Relaxed surfaces of HfZr3N4 (P-3m1)

Miller indices refer to the conventional cell with roughly a = 3.2 Å, c = 10.8 Å. A slab's termination, or an adsorbate's site, needn't be the most stable one. Unless it was free, the lattice is the bulk crystal's, which may come from another functional.

A (10-10) slab (4 Hf, 16 N and 12 Zr atoms), relaxed in RPBE:
32
Lattice="3.2285 0 0 0 10.8631 0 0 0 27.1158" pbc="T T F"
Zr 1.614 8.161 7.741
N 0 6.74 8.418
N 0 9.627 8.437
Zr 1.614 5.537 9.44
Hf 1.614 10.771 9.461
N 0 1.238 10.268
N 0 4.172 10.26
Zr 0 8.153 10.352
Zr 1.614 2.734 11.105
N 1.614 6.738 11.24
N 1.614 9.611 11.247
Hf 0 0.044 12.187
Zr 0 5.41 12.183
N 1.614 1.285 13.071
N 1.614 4.096 13.053
Zr 1.614 8.148 13.141
Zr 0 2.716 13.975
N 0 9.578 14.045
N 0 6.767 14.063
Zr 1.614 5.453 14.932
Hf 1.614 10.819 14.928
N 0 1.252 15.869
N 0 4.125 15.875
Zr 0 8.129 16.011
Zr 1.614 2.71 16.764
N 1.614 9.625 16.848
N 1.614 6.691 16.856
Hf 0 0.092 17.655
Zr 0 5.326 17.675
N 1.614 1.236 18.679
N 1.614 4.123 18.698
Zr 0 2.702 19.375

A (10-10) slab with CO added as an adsorbate (1 C, 8 Hf, 32 N, 1 O and 24 Zr atoms), relaxed in RPBE with the first 32 atoms held:
66
Lattice="6.457 0 0 0 10.8631 0 0 0 27.1158" pbc="T T F"
Zr 1.614 8.161 6.491
Zr 4.843 8.161 6.491
N 0 6.74 7.168
N 3.228 6.74 7.168
N 0 9.627 7.187
N 3.228 9.627 7.187
Zr 1.614 5.537 8.19
Zr 4.843 5.537 8.19
Hf 1.614 10.771 8.211
Hf 4.843 10.771 8.211
N 0 1.238 9.018
N 3.228 1.238 9.018
N 0 4.172 9.01
N 3.228 4.172 9.01
Zr 0 8.153 9.102
Zr 3.228 8.153 9.102
Zr 1.614 2.734 9.855
Zr 4.843 2.734 9.855
N 1.614 6.738 9.99
N 4.843 6.738 9.99
N 1.614 9.611 9.997
N 4.843 9.611 9.997
Hf 0 0.044 10.937
Hf 3.228 0.044 10.937
Zr 0 5.41 10.933
Zr 3.228 5.41 10.933
N 1.614 1.285 11.821
N 4.843 1.285 11.821
N 1.614 4.096 11.803
N 4.843 4.096 11.803
Zr 1.614 8.148 11.891
Zr 4.843 8.148 11.891
Zr 0 2.717 12.721
Zr 3.227 2.717 12.722
N 0 6.764 12.814
N 3.23 6.765 12.815
N 3.229 9.58 12.798
N 6.455 9.579 12.797
Zr 1.616 5.446 13.684
Zr 4.844 5.447 13.688
Hf 1.612 10.829 13.681
Hf 4.841 10.827 13.683
N 3.226 1.257 14.612
N 6.455 1.259 14.608
N 0.003 4.127 14.615
N 3.229 4.126 14.621
Zr -0.001 8.131 14.765
Zr 3.232 8.133 14.765
Zr 1.611 2.716 15.514
Zr 4.847 2.713 15.499
N 1.62 6.687 15.616
N 4.847 6.691 15.611
N 1.614 9.635 15.607
N 4.838 9.635 15.607
Hf 0.001 0.108 16.4
Hf 3.219 0.114 16.405
Zr 0.012 5.311 16.423
Zr 3.227 5.313 16.427
N 4.843 1.237 17.37
N 1.598 1.251 17.438
N 1.632 4.108 17.441
N 4.859 4.14 17.356
Zr 3.318 2.704 18.222
Zr 6.392 2.707 18.216
C 4.739 3.152 19.856
O 5.83 3.514 20.324

A (10-10) slab with CO added as an adsorbate (1 C, 8 Hf, 32 N, 1 O and 24 Zr atoms), relaxed in RPBE with the first 32 atoms held:
66
Lattice="6.457 0 0 0 10.8631 0 0 0 27.1158" pbc="T T F"
Zr 1.614 8.161 6.491
Zr 4.843 8.161 6.491
N 0 6.74 7.168
N 3.228 6.74 7.168
N 0 9.627 7.187
N 3.228 9.627 7.187
Zr 1.614 5.537 8.19
Zr 4.843 5.537 8.19
Hf 1.614 10.771 8.211
Hf 4.843 10.771 8.211
N 0 1.238 9.018
N 3.228 1.238 9.018
N 0 4.172 9.01
N 3.228 4.172 9.01
Zr 0 8.153 9.102
Zr 3.228 8.153 9.102
Zr 1.614 2.734 9.855
Zr 4.843 2.734 9.855
N 1.614 6.738 9.99
N 4.843 6.738 9.99
N 1.614 9.611 9.997
N 4.843 9.611 9.997
Hf 0 0.044 10.937
Hf 3.228 0.044 10.937
Zr 0 5.41 10.933
Zr 3.228 5.41 10.933
N 1.614 1.285 11.821
N 4.843 1.285 11.821
N 1.614 4.096 11.803
N 4.843 4.096 11.803
Zr 1.614 8.148 11.891
Zr 4.843 8.148 11.891
Zr 3.228 2.716 12.721
Zr 6.455 2.717 12.723
N 0 6.763 12.813
N 3.226 6.764 12.813
N 0.001 9.577 12.799
N 3.229 9.578 12.8
Zr 1.613 5.446 13.689
Zr 4.84 5.447 13.683
Hf 1.615 10.827 13.683
Hf 4.845 10.827 13.68
N 3.232 1.258 14.607
N 6.455 1.26 14.616
N 3.224 4.127 14.615
N 6.455 4.128 14.62
Zr 0.003 8.129 14.766
Zr 3.227 8.13 14.765
Zr 1.618 2.716 15.499
Zr 4.837 2.719 15.515
N 1.61 6.692 15.618
N 4.842 6.693 15.622
N 1.616 9.632 15.599
N 4.849 9.638 15.602
Hf 3.239 0.116 16.402
Hf 6.456 0.117 16.41
Zr 3.232 5.326 16.419
Zr 6.446 5.319 16.42
N 1.632 1.238 17.337
N 4.848 1.257 17.418
N 1.613 4.137 17.387
N 4.825 4.117 17.458
Zr 0.083 2.717 18.22
Zr 3.159 2.703 18.212
C 1.49 2.191 19.837
O 2.58 1.867 20.326

A (10-10) slab with CO added as an adsorbate (1 C, 8 Hf, 32 N, 1 O and 24 Zr atoms), relaxed in RPBE with the first 32 atoms held:
66
Lattice="6.457 0 0 0 10.8631 0 0 0 27.1158" pbc="T T F"
Zr 1.614 8.161 6.491
Zr 4.843 8.161 6.491
N 0 6.74 7.168
N 3.228 6.74 7.168
N 0 9.627 7.187
N 3.228 9.627 7.187
Zr 1.614 5.537 8.19
Zr 4.843 5.537 8.19
Hf 1.614 10.771 8.211
Hf 4.843 10.771 8.211
N 0 1.238 9.018
N 3.228 1.238 9.018
N 0 4.172 9.01
N 3.228 4.172 9.01
Zr 0 8.153 9.102
Zr 3.228 8.153 9.102
Zr 1.614 2.734 9.855
Zr 4.843 2.734 9.855
N 1.614 6.738 9.99
N 4.843 6.738 9.99
N 1.614 9.611 9.997
N 4.843 9.611 9.997
Hf 0 0.044 10.937
Hf 3.228 0.044 10.937
Zr 0 5.41 10.933
Zr 3.228 5.41 10.933
N 1.614 1.285 11.821
N 4.843 1.285 11.821
N 1.614 4.096 11.803
N 4.843 4.096 11.803
Zr 1.614 8.148 11.891
Zr 4.843 8.148 11.891
Zr 0 2.718 12.729
Zr 3.228 2.717 12.722
N 0 6.764 12.816
N 3.228 6.764 12.816
N 0 9.578 12.799
N 3.228 9.58 12.799
Zr 1.613 5.451 13.681
Zr 4.844 5.451 13.681
Hf 1.611 10.82 13.676
Hf 4.846 10.82 13.676
N 0 1.254 14.624
N 3.228 1.259 14.609
N 0 4.128 14.626
N 3.228 4.13 14.622
Zr 0 8.129 14.762
Zr 3.228 8.13 14.756
Zr 1.621 2.713 15.523
Zr 4.836 2.713 15.523
N 1.615 6.691 15.606
N 4.842 6.691 15.606
N 1.608 9.627 15.594
N 4.849 9.627 15.594
Hf 0 0.106 16.415
Hf 3.228 0.1 16.391
Zr 0 5.316 16.426
Zr 3.228 5.331 16.422
N 1.644 1.245 17.376
N 4.813 1.245 17.376
N 1.635 4.129 17.442
N 4.822 4.129 17.442
Zr 3.228 2.709 18.13
Zr 0 2.719 18.2
C 0 1.5 20.112
O 0 0.883 21.105
